Relaxed surfaces of Y2AuS (Cmcm)

Miller indices refer to the conventional cell with roughly a = 4.0 Å, b = 22.7 Å, c = 4.1 Å. A slab's termination, or an adsorbate's site, needn't be the most stable one. Unless it was free, the lattice is the bulk crystal's, which may come from another functional.

A (010) slab (2 Au, 2 S and 4 Y atoms), relaxed in RPBE:
8
Lattice="3.9586 0 0 0 4.1801 0 0 0 24.1139" pbc="T T F"
S 0 1.045 7.564
Y 1.979 3.135 7.98
Y 0 1.045 10.449
Au 1.979 3.135 10.987
Au 1.979 1.045 13.127
Y 0 3.135 13.665
Y 1.979 1.045 16.134
S 0 3.135 16.55

A (010) slab with H added as an adsorbate (8 Au, 1 H, 8 S and 16 Y atoms), relaxed in RPBE with the first 16 atoms held:
33
Lattice="0 8.3603 0 -7.9171 -4.1801 0 0 0 24.1139" pbc="T T F"
S -3.959 1.045 6.314
S 0 1.045 6.314
S -3.959 5.225 6.314
S 0 5.225 6.314
Y -5.938 -1.045 6.73
Y -1.979 -1.045 6.73
Y -5.938 3.135 6.73
Y -1.979 3.135 6.73
Y -3.959 1.045 9.199
Y 0 1.045 9.199
Y -3.959 5.225 9.199
Y 0 5.225 9.199
Au -5.938 -1.045 9.737
Au -1.979 -1.045 9.737
Au -5.938 3.135 9.737
Au -1.979 3.135 9.737
Au -5.915 1.045 11.869
Au -1.997 1.045 11.913
Au -5.92 5.225 11.913
Au -2.002 5.225 11.869
Y 0 3.123 12.375
Y 0 7.328 12.375
Y -3.959 -1.045 12.454
Y -3.959 3.135 12.454
Y -5.906 1.045 14.873
Y -2.011 5.225 14.873
Y -6.171 -3.135 15.075
Y -1.747 1.045 15.075
S 0 3.368 15.128
S 0 7.083 15.128
S -3.959 -1.045 15.329
S -3.959 3.135 15.329
H 0 1.045 16.421

A (010) slab with H added as an adsorbate (8 Au, 1 H, 8 S and 16 Y atoms), relaxed in RPBE with the first 16 atoms held:
33
Lattice="0 8.3603 0 -7.9171 -4.1801 0 0 0 24.1139" pbc="T T F"
S -3.959 1.045 6.314
S 0 1.045 6.314
S -3.959 5.225 6.314
S 0 5.225 6.314
Y -5.938 -1.045 6.73
Y -1.979 -1.045 6.73
Y -5.938 3.135 6.73
Y -1.979 3.135 6.73
Y -3.959 1.045 9.199
Y 0 1.045 9.199
Y -3.959 5.225 9.199
Y 0 5.225 9.199
Au -5.938 -1.045 9.737
Au -1.979 -1.045 9.737
Au -5.938 3.135 9.737
Au -1.979 3.135 9.737
Au -5.944 1.045 11.883
Au -1.979 1.045 11.879
Au -5.932 5.225 11.883
Au -1.979 5.225 11.894
Y -3.951 -1.033 12.43
Y -3.951 3.123 12.431
Y -0.007 3.123 12.431
Y -0.007 7.327 12.43
Y -5.952 1.045 14.905
Y -5.924 5.226 14.905
Y -1.979 5.224 14.924
Y -1.979 1.047 15.245
S -3.984 -1.087 15.255
S -7.891 -1.002 15.254
S -7.891 3.093 15.255
S -3.985 3.178 15.254
H -1.979 1.047 17.258

A (010) slab with Cl added as an adsorbate (8 Au, 1 Cl, 8 S and 16 Y atoms), relaxed in RPBE with the first 16 atoms held:
33
Lattice="0 8.3603 0 -7.9171 -4.1801 0 0 0 24.1139" pbc="T T F"
S -3.959 1.045 6.314
S 0 1.045 6.314
S -3.959 5.225 6.314
S 0 5.225 6.314
Y -5.938 -1.045 6.73
Y -1.979 -1.045 6.73
Y -5.938 3.135 6.73
Y -1.979 3.135 6.73
Y -3.959 1.045 9.199
Y 0 1.045 9.199
Y -3.959 5.225 9.199
Y 0 5.225 9.199
Au -5.938 -1.045 9.737
Au -1.979 -1.045 9.737
Au -5.938 3.135 9.737
Au -1.979 3.135 9.737
Au -5.947 1.045 11.88
Au -1.979 1.045 11.891
Au -5.929 5.225 11.88
Au -1.979 5.225 11.89
Y -3.95 -1.03 12.426
Y -3.95 3.12 12.427
Y -0.008 3.12 12.427
Y -0.009 7.33 12.426
Y -5.949 1.045 14.901
Y -5.927 5.225 14.901
Y -1.979 5.225 14.92
S -3.988 -1.091 15.235
S -7.888 -0.999 15.235
S -7.888 3.09 15.235
S -3.988 3.181 15.235
Y -1.979 1.047 15.274
Cl -1.979 1.047 17.785

A (010) slab with Cl added as an adsorbate (8 Au, 1 Cl, 8 S and 16 Y atoms), relaxed in RPBE with the first 16 atoms held:
33
Lattice="0 8.3603 0 -7.9171 -4.1801 0 0 0 24.1139" pbc="T T F"
S -3.959 1.045 6.314
S 0 1.045 6.314
S -3.959 5.225 6.314
S 0 5.225 6.314
Y -5.938 -1.045 6.73
Y -1.979 -1.045 6.73
Y -5.938 3.135 6.73
Y -1.979 3.135 6.73
Y -3.959 1.045 9.199
Y 0 1.045 9.199
Y -3.959 5.225 9.199
Y 0 5.225 9.199
Au -5.938 -1.045 9.737
Au -1.979 -1.045 9.737
Au -5.938 3.135 9.737
Au -1.979 3.135 9.737
Au -5.916 1.045 11.872
Au -2.006 1.045 11.929
Au -5.911 5.225 11.929
Au -2.001 5.225 11.872
Y 0 3.114 12.366
Y 0 7.336 12.366
Y -3.959 -1.045 12.468
Y -3.959 3.135 12.468
Y -5.912 1.045 14.883
Y -2.005 5.225 14.883
Y -6.104 -3.135 15.14
Y -1.813 1.045 15.14
S 0 3.327 15.083
S 0 7.123 15.083
S -3.958 -1.045 15.323
S -3.959 3.135 15.323
Cl 0 1.045 17.343

A (010) slab (8 Au, 8 S and 16 Y atoms), relaxed in RPBE with the first 16 atoms held:
32
Lattice="0 8.3603 0 -7.9171 -4.1801 0 0 0 24.1139" pbc="T T F"
S -3.959 1.045 6.314
S 0 1.045 6.314
S -3.959 5.225 6.314
S 0 5.225 6.314
Y -5.938 -1.045 6.73
Y -1.979 -1.045 6.73
Y -5.938 3.135 6.73
Y -1.979 3.135 6.73
Y -3.959 1.045 9.199
Y 0 1.045 9.199
Y -3.959 5.225 9.199
Y 0 5.225 9.199
Au -5.938 -1.045 9.737
Au -1.979 -1.045 9.737
Au -5.938 3.135 9.737
Au -1.979 3.135 9.737
Au -5.94 -3.135 11.884
Au -5.936 1.045 11.884
Au -1.979 1.045 11.885
Au -1.979 5.225 11.885
Y -7.916 -1.044 12.425
Y -3.959 -1.046 12.425
Y -7.916 3.135 12.425
Y -3.959 3.136 12.425
Y -5.941 1.045 14.887
Y -1.979 1.045 14.884
Y -5.935 5.225 14.887
Y -1.979 5.225 14.886
S -3.959 -1.044 15.302
S -3.959 3.134 15.302
S 0 3.134 15.302
S 0 7.316 15.302

A (010) slab with O added as an adsorbate (8 Au, 1 O, 8 S and 16 Y atoms), relaxed in RPBE with the first 16 atoms held:
33
Lattice="0 8.3603 0 -7.9171 -4.1801 0 0 0 24.1139" pbc="T T F"
S -3.959 1.045 6.314
S 0 1.045 6.314
S -3.959 5.225 6.314
S 0 5.225 6.314
Y -5.938 -1.045 6.73
Y -1.979 -1.045 6.73
Y -5.938 3.135 6.73
Y -1.979 3.135 6.73
Y -3.959 1.045 9.199
Y 0 1.045 9.199
Y -3.959 5.225 9.199
Y 0 5.225 9.199
Au -5.938 -1.045 9.737
Au -1.979 -1.045 9.737
Au -5.938 3.135 9.737
Au -1.979 3.135 9.737
Au -5.914 1.045 11.924
Au -2.017 1.045 11.87
Au -5.9 5.225 11.87
Au -2.003 5.225 11.924
Y 0 3.156 12.363
Y 0 7.294 12.363
Y -3.959 -1.045 12.473
Y -3.959 3.135 12.473
Y -2.033 1.045 14.877
Y -5.884 5.225 14.877
S 0 2.81 15.053
S 0 7.64 15.053
Y -6.235 1.045 15.316
Y -1.682 5.225 15.316
S -3.959 -1.045 15.367
S -3.959 3.135 15.367
O 0 5.225 16.521

A (010) slab with H added as an adsorbate (8 Au, 1 H, 8 S and 16 Y atoms), relaxed in r2SCAN with the first 16 atoms held:
33
Lattice="0 8.2383 0 -7.8451 -4.1191 0 0 0 24.0068" pbc="T T F"
S -3.923 1.03 6.331
S 0 1.03 6.331
S -3.923 5.149 6.331
S 0 5.149 6.331
Y -5.884 -1.03 6.727
Y -1.961 -1.03 6.727
Y -5.884 3.089 6.727
Y -1.961 3.089 6.727
Y -3.923 1.03 9.196
Y 0 1.03 9.196
Y -3.923 5.149 9.196
Y 0 5.149 9.196
Au -5.884 -1.03 9.689
Au -1.961 -1.03 9.689
Au -5.884 3.089 9.689
Au -1.961 3.089 9.689
Au -5.862 1.03 11.807
Au -1.984 5.149 11.807
Au -1.977 1.03 11.852
Au -5.868 5.149 11.852
Y -3.923 -1.03 12.346
Y -3.923 3.089 12.346
Y 0 3.078 12.274
Y 0 7.22 12.274
Y -5.848 1.03 14.772
Y -1.997 5.149 14.772
Y -6.103 -3.089 14.976
Y -1.742 1.03 14.976
S 0 3.303 15.001
S 0 6.995 15.001
S -3.923 -1.03 15.203
S -3.923 3.089 15.203
H 0 1.03 16.337

A (010) slab with H added as an adsorbate (8 Au, 1 H, 8 S and 16 Y atoms), relaxed in r2SCAN with the first 16 atoms held:
33
Lattice="0 8.2383 0 -7.8451 -4.1191 0 0 0 24.0068" pbc="T T F"
S -3.923 1.03 6.331
S 0 1.03 6.331
S -3.923 5.149 6.331
S 0 5.149 6.331
Y -5.884 -1.03 6.727
Y -1.961 -1.03 6.727
Y -5.884 3.089 6.727
Y -1.961 3.089 6.727
Y -3.923 1.03 9.196
Y 0 1.03 9.196
Y -3.923 5.149 9.196
Y 0 5.149 9.196
Au -5.884 -1.03 9.689
Au -1.961 -1.03 9.689
Au -5.884 3.089 9.689
Au -1.961 3.089 9.689
Au -5.884 -3.089 11.813
Au -5.884 1.03 11.835
Au -1.965 1.03 11.826
Au -1.957 5.149 11.826
Y -7.835 -1.041 12.318
Y -3.933 -1.041 12.317
Y -7.835 3.1 12.318
Y -3.933 3.1 12.317
Y -5.885 1.028 14.826
Y -1.964 1.029 14.807
Y -1.961 5.148 14.807
Y -5.885 -3.091 15.097
S -3.897 -0.992 15.129
S -3.898 3.051 15.131
S -0.028 3.127 15.13
S -0.027 7.17 15.131
H -5.88 -3.078 17.103

A (010) slab with Cl added as an adsorbate (8 Au, 1 Cl, 8 S and 16 Y atoms), relaxed in r2SCAN with the first 16 atoms held:
33
Lattice="0 8.2383 0 -7.8451 -4.1191 0 0 0 24.0068" pbc="T T F"
S -3.923 1.03 6.331
S 0 1.03 6.331
S -3.923 5.149 6.331
S 0 5.149 6.331
Y -5.884 -1.03 6.727
Y -1.961 -1.03 6.727
Y -5.884 3.089 6.727
Y -1.961 3.089 6.727
Y -3.923 1.03 9.196
Y 0 1.03 9.196
Y -3.923 5.149 9.196
Y 0 5.149 9.196
Au -5.884 -1.03 9.689
Au -1.961 -1.03 9.689
Au -5.884 3.089 9.689
Au -1.961 3.089 9.689
Au -5.884 -3.089 11.836
Au -5.884 1.03 11.834
Au -1.966 1.03 11.825
Au -1.957 5.149 11.825
Y -7.834 -1.042 12.313
Y -3.933 -1.042 12.313
Y -7.834 3.101 12.313
Y -3.933 3.101 12.313
Y -5.884 1.03 14.821
Y -1.961 1.03 14.801
Y -1.962 5.149 14.801
Y -5.884 -3.089 15.117
S -3.893 -0.988 15.114
S -3.893 3.048 15.114
S -0.03 3.131 15.114
S -0.03 7.167 15.114
Cl -5.884 -3.089 17.611

A (010) slab with Cl added as an adsorbate (8 Au, 1 Cl, 8 S and 16 Y atoms), relaxed in r2SCAN with the first 16 atoms held:
33
Lattice="0 8.2383 0 -7.8451 -4.1191 0 0 0 24.0068" pbc="T T F"
S -3.923 1.03 6.331
S 0 1.03 6.331
S -3.923 5.149 6.331
S 0 5.149 6.331
Y -5.884 -1.03 6.727
Y -1.961 -1.03 6.727
Y -5.884 3.089 6.727
Y -1.961 3.089 6.727
Y -3.923 1.03 9.196
Y 0 1.03 9.196
Y -3.923 5.149 9.196
Y 0 5.149 9.196
Au -5.884 -1.03 9.689
Au -1.961 -1.03 9.689
Au -5.884 3.089 9.689
Au -1.961 3.089 9.689
Au -1.983 1.03 11.805
Au -5.862 5.149 11.805
Au -5.862 1.03 11.867
Au -1.983 5.149 11.867
Y 0 3.104 12.262
Y 0 7.194 12.262
Y -3.923 -1.03 12.353
Y -3.923 3.089 12.353
Y -1.987 1.03 14.777
Y -5.858 5.149 14.777
Y -6.03 1.03 15.03
S 0 2.916 14.962
Y -1.815 5.149 15.03
S 0 7.382 14.962
S -3.923 -1.03 15.201
S -3.923 3.089 15.201
Cl 0 5.149 17.202

A (010) slab with O added as an adsorbate (8 Au, 1 O, 8 S and 16 Y atoms), relaxed in r2SCAN with the first 16 atoms held:
33
Lattice="0 8.2383 0 -7.8451 -4.1191 0 0 0 24.0068" pbc="T T F"
S -3.923 1.03 6.331
S 0 1.03 6.331
S -3.923 5.149 6.331
S 0 5.149 6.331
Y -5.884 -1.03 6.727
Y -1.961 -1.03 6.727
Y -5.884 3.089 6.727
Y -1.961 3.089 6.727
Y -3.923 1.03 9.196
Y 0 1.03 9.196
Y -3.923 5.149 9.196
Y 0 5.149 9.196
Au -5.884 -1.03 9.689
Au -1.961 -1.03 9.689
Au -5.884 3.089 9.689
Au -1.961 3.089 9.689
Au -5.846 1.03 11.801
Au -1.999 5.149 11.801
Au -1.982 1.03 11.853
Au -5.863 5.149 11.853
Y 0 3.069 12.268
Y 0 7.228 12.268
Y -3.923 -1.03 12.372
Y -3.923 3.089 12.372
Y -5.831 1.03 14.777
Y -2.014 5.149 14.777
S 0 3.398 14.936
S 0 6.9 14.936
Y -6.168 -3.089 15.198
S -3.923 -1.03 15.244
Y -1.677 1.03 15.198
S -3.923 3.089 15.244
O 0 1.03 16.386

A (010) slab (8 Au, 8 S and 16 Y atoms), relaxed in r2SCAN with the first 16 atoms held:
32
Lattice="0 8.2383 0 -7.8451 -4.1191 0 0 0 24.0068" pbc="T T F"
S -3.923 1.03 6.331
S 0 1.03 6.331
S -3.923 5.149 6.331
S 0 5.149 6.331
Y -5.884 -1.03 6.727
Y -1.961 -1.03 6.727
Y -5.884 3.089 6.727
Y -1.961 3.089 6.727
Y -3.923 1.03 9.196
Y 0 1.03 9.196
Y -3.923 5.149 9.196
Y 0 5.149 9.196
Au -5.884 -1.03 9.689
Au -1.961 -1.03 9.689
Au -5.884 3.089 9.689
Au -1.961 3.089 9.689
Au -5.884 -3.089 11.822
Au -5.883 1.03 11.823
Au -1.961 1.03 11.822
Au -1.962 5.149 11.823
Y -3.923 -1.03 12.303
Y -3.923 3.089 12.303
Y 0 3.089 12.305
Y 0 7.208 12.305
Y -5.886 -3.089 14.775
Y -5.885 1.03 14.776
Y -1.96 1.03 14.775
Y -1.96 5.149 14.776
S -3.923 -1.03 15.171
S -3.923 3.089 15.171
S 0 3.091 15.174
S 0 7.207 15.174

A (010) slab with S added as an adsorbate (8 Au, 9 S and 16 Y atoms), relaxed in r2SCAN with the first 16 atoms held:
33
Lattice="0 8.2383 0 -7.8451 -4.1191 0 0 0 24.0068" pbc="T T F"
S -3.923 1.03 6.331
S 0 1.03 6.331
S -3.923 5.149 6.331
S 0 5.149 6.331
Y -5.884 -1.03 6.727
Y -1.961 -1.03 6.727
Y -5.884 3.089 6.727
Y -1.961 3.089 6.727
Y -3.923 1.03 9.196
Y 0 1.03 9.196
Y -3.923 5.149 9.196
Y 0 5.149 9.196
Au -5.884 -1.03 9.689
Au -1.961 -1.03 9.689
Au -5.884 3.089 9.689
Au -1.961 3.089 9.689
Au -5.849 1.03 11.809
Au -1.991 1.03 11.837
Au -5.854 5.149 11.837
Au -1.997 5.149 11.809
Y 0 3.063 12.276
Y 0 7.235 12.276
Y -3.923 -1.03 12.397
Y -3.923 3.089 12.397
Y -5.873 1.03 14.819
Y -1.973 5.149 14.819
S 0 3.314 14.935
S 0 6.984 14.935
Y -6.085 -3.089 15.23
S -3.923 -1.03 15.225
Y -1.76 1.03 15.23
S -3.923 3.089 15.225
S 0 1.03 17.137
